Relaxed structures: La2GaAl2Ge

In La2GaAl2Ge, every Al atom was replaced by Si, Zn or Sn. Each began in the structure of La2GaAl2Ge, and the atoms and the lattice relaxed within its symmetry.

La2GaAl2Ge (P-6m2), relaxed in MS1 (VASP):
{"group": "P-6m2", "cell": {"a": 4.326, "c": 8.83}, "sites": [["Al", "1c", "1/3", "2/3", 0], ["Al", "1d", "1/3", "2/3", 0.5], ["Ga", "1a", 0, 0, 0], ["Ge", "1b", 0, 0, 0.5], ["La", "2i", "2/3", "1/3", 0.2498]]}

La2GaSi2Ge (P-6m2), relaxed in PBEsol (our DFT code):
{"group": "P-6m2", "cell": {"a": 4.221, "c": 8.485}, "sites": [["Ga", "1a", 0, 0, 0], ["Ge", "1b", 0, 0, 0.5], ["La", "2i", "2/3", "1/3", 0.2566], ["Si", "1c", "1/3", "2/3", 0], ["Si", "1d", "1/3", "2/3", 0.5]]}

La2GaSi2Ge (P-6m2), relaxed in MS1 (VASP):
{"group": "P-6m2", "cell": {"a": 4.243, "c": 8.629}, "sites": [["Ga", "1a", 0, 0, 0], ["Ge", "1b", 0, 0, 0.5], ["La", "2i", "2/3", "1/3", 0.2583], ["Si", "1c", "1/3", "2/3", 0], ["Si", "1d", "1/3", "2/3", 0.5]]}

La2GaZn2Ge (P-6m2), relaxed in PBEsol (our DFT code):
{"group": "P-6m2", "cell": {"a": 4.268, "c": 8.599}, "sites": [["Ga", "1a", 0, 0, 0], ["Ge", "1b", 0, 0, 0.5], ["La", "2i", "2/3", "1/3", 0.2473], ["Zn", "1c", "1/3", "2/3", 0], ["Zn", "1d", "1/3", "2/3", 0.5]]}

La2GaZn2Ge (P-6m2), relaxed in MS1 (VASP):
{"group": "P-6m2", "cell": {"a": 4.278, "c": 8.821}, "sites": [["Ga", "1a", 0, 0, 0], ["Ge", "1b", 0, 0, 0.5], ["La", "2i", "2/3", "1/3", 0.249], ["Zn", "1c", "1/3", "2/3", 0], ["Zn", "1d", "1/3", "2/3", 0.5]]}

La2GaSn2Ge (P-6m2), unstable to distortion according to a learned potential, relaxed in PBEsol (our DFT code):
{"group": "P-6m2", "cell": {"a": 4.613, "c": 8.382}, "sites": [["Ga", "1a", 0, 0, 0], ["Ge", "1b", 0, 0, 0.5], ["La", "2i", "2/3", "1/3", 0.2559], ["Sn", "1c", "1/3", "2/3", 0], ["Sn", "1d", "1/3", "2/3", 0.5]]}

La2GaSn2Ge (P-6m2), unstable to distortion according to a learned potential, relaxed in MS1 (VASP):
{"group": "P-6m2", "cell": {"a": 4.637, "c": 8.508}, "sites": [["Ga", "1a", 0, 0, 0], ["Ge", "1b", 0, 0, 0.5], ["La", "2i", "2/3", "1/3", 0.2561], ["Sn", "1c", "1/3", "2/3", 0], ["Sn", "1d", "1/3", "2/3", 0.5]]}

La2GaSi2Ge (P-6m2), held on the lattice of La2GaAl2Ge, relaxed in r2SCAN (our DFT code):
{"group": "P-6m2", "cell": {"a": 4.319, "c": 8.96}, "sites": [["Ga", "1a", 0, 0, 0], ["Ge", "1b", 0, 0, 0.5], ["La", "2i", "2/3", "1/3", 0.2587], ["Si", "1c", "1/3", "2/3", 0], ["Si", "1d", "1/3", "2/3", 0.5]]}

La2GaSi2Ge (P-6m2), held on the lattice of La2GaAl2Ge, relaxed in PBEsol (our DFT code):
{"group": "P-6m2", "cell": {"a": 4.306, "c": 8.697}, "sites": [["Ga", "1a", 0, 0, 0], ["Ge", "1b", 0, 0, 0.5], ["La", "2i", "2/3", "1/3", 0.2575], ["Si", "1c", "1/3", "2/3", 0], ["Si", "1d", "1/3", "2/3", 0.5]]}

La2GaSi2Ge (P-6m2), held on the lattice of La2GaAl2Ge, relaxed in MS1 (VASP):
{"group": "P-6m2", "cell": {"a": 4.326, "c": 8.83}, "sites": [["Ga", "1a", 0, 0, 0], ["Ge", "1b", 0, 0, 0.5], ["La", "2i", "2/3", "1/3", 0.2596], ["Si", "1c", "1/3", "2/3", 0], ["Si", "1d", "1/3", "2/3", 0.5]]}
